Relaxed structures: Si0.125Ge0.875/GaP0.625Sb0.375 on Ge(110)

Each layer is strained to the substrate's lattice, and an alloy is one quasirandom cell.

A superlattice of the two layers (Ga32Ge56P20Sb12Si8), relaxed in r2SCAN:
128
Lattice="7.9903 0 0 0 11.3 0 0 0 31.9959" pbc="T T T"
Ge 3.987 0.037 0.898
Si 0.01 0.131 0.998
Ge 1.987 4.226 0.973
Ge 6.016 4.223 1.017
Ge 0.013 5.676 0.951
Ge 1.926 9.994 1.003
Ge 6.067 9.981 0.974
Ge 3.997 5.572 1.177
Ge 3.993 1.484 2.916
Ge 0.008 7.156 2.93
Si 0.009 1.466 2.963
Ge 1.956 2.875 3.008
Ge 6.041 2.854 3.025
Ge 3.99 7.159 3.015
Ge 1.995 8.597 3.016
Ge 5.998 8.576 2.981
Ge 3.968 0.046 4.922
Ge 0.031 0.051 4.925
Ge 0.03 5.7 4.922
Si 1.994 4.302 4.953
Ge 5.997 4.306 4.984
Ge 3.966 5.704 4.98
Si 1.997 9.961 4.982
Ge 5.996 9.962 4.973
Ge 0.013 1.466 6.948
Ge 3.985 1.493 6.914
Ge 1.99 2.919 6.921
Ge 0.013 7.132 6.92
Ge 6.001 8.543 6.95
Ge 1.991 8.579 6.947
Ge 6.002 2.884 6.963
Ge 3.984 7.14 6.958
Si 0.005 0.104 8.941
Ge 3.99 0.081 8.922
Ge 1.992 4.295 8.949
Ge 0.007 5.724 8.929
Ge 3.989 5.71 8.931
Ge 6.028 9.999 8.918
Ge 5.999 4.298 8.96
Ge 1.963 9.998 8.953
Si 0.004 1.448 10.892
Ge 3.99 1.474 10.938
Ge 6.027 2.851 10.945
Ge 0.004 7.142 10.926
Ge 3.989 7.154 10.883
Ge 5.995 8.559 10.89
Ge 1.961 2.865 10.953
Ge 1.994 8.577 10.957
Ge 3.953 5.7 12.829
Ge 0.029 0.064 12.871
Ge 3.965 0.057 12.944
Si 1.993 4.311 12.883
Ge 5.992 4.309 12.917
Ge 0.036 5.7 12.908
Si 1.995 9.968 12.923
Ge 5.992 9.961 12.879
Ge 5.988 8.402 14.75
Ge 1.989 2.911 14.845
Ge 0.035 1.46 14.891
Ge 6.001 2.833 14.879
Ge 3.962 7.035 14.859
Ge 1.991 8.539 14.873
Ge 3.957 1.454 14.974
Ge 0.023 7.051 14.95
Ga 3.997 5.44 16.701
P 6.012 4.148 16.829
P 1.962 9.874 16.847
Ga 0.135 0.07 16.885
P 1.986 4.161 16.865
Ga 0.012 5.554 16.905
Sb 6.003 9.871 16.891
Ga 3.834 0.032 16.973
Ga 5.994 2.675 18.693
Ga 1.87 8.428 18.702
P 0.034 1.428 18.837
Sb 3.959 6.911 18.81
P 3.949 1.424 18.903
Ga 1.982 2.799 18.857
P 0.083 6.892 18.898
Ga 6.164 8.241 18.883
Ga 3.985 0.172 20.934
Ga 0.004 0.255 20.904
P 1.925 4.073 20.9
Sb 6.025 4.111 20.872
Ga 3.805 5.421 20.884
Ga 0.154 5.644 20.936
Sb 1.948 9.892 20.865
Sb 6.041 9.892 20.877
Ga 1.97 2.782 22.927
Ga 6.16 8.288 22.903
P 0.032 1.419 22.973
P 3.951 1.416 22.976
Ga 6.005 2.667 23.039
P 0.074 6.921 22.97
Sb 3.961 6.931 22.95
Ga 1.869 8.462 23.047
Ga 3.838 0.017 24.926
Ga 0.116 0.075 24.94
P 1.965 4.099 24.916
P 6.041 4.095 24.907
Ga 4.002 5.294 24.935
Ga 0.021 5.511 24.924
P 1.935 9.901 24.908
Sb 6.014 9.86 24.942
Ga 6.005 2.667 26.771
Ga 1.871 8.45 26.759
P 0.036 1.429 26.904
P 3.948 1.422 26.874
Ga 1.972 2.799 26.913
P 0.078 6.908 26.889
Sb 3.955 6.911 26.939
Ga 6.159 8.266 26.966
Ga 3.992 0.148 28.904
Sb 6.028 4.094 28.938
Ga 0.138 5.642 28.94
Sb 1.951 9.88 28.929
Ga 0.004 0.233 28.966
P 1.924 4.069 28.954
Ga 3.818 5.414 29.028
Sb 6.042 9.883 28.975
P 3.979 1.411 30.94
Ga 1.989 2.791 30.991
P 0.039 6.978 30.954
Sb 3.983 7.022 31.043
P 0.014 1.407 31.066
Ga 5.994 2.695 31.127
Ga 6.171 8.431 31.112
Ga 1.843 8.478 31.124
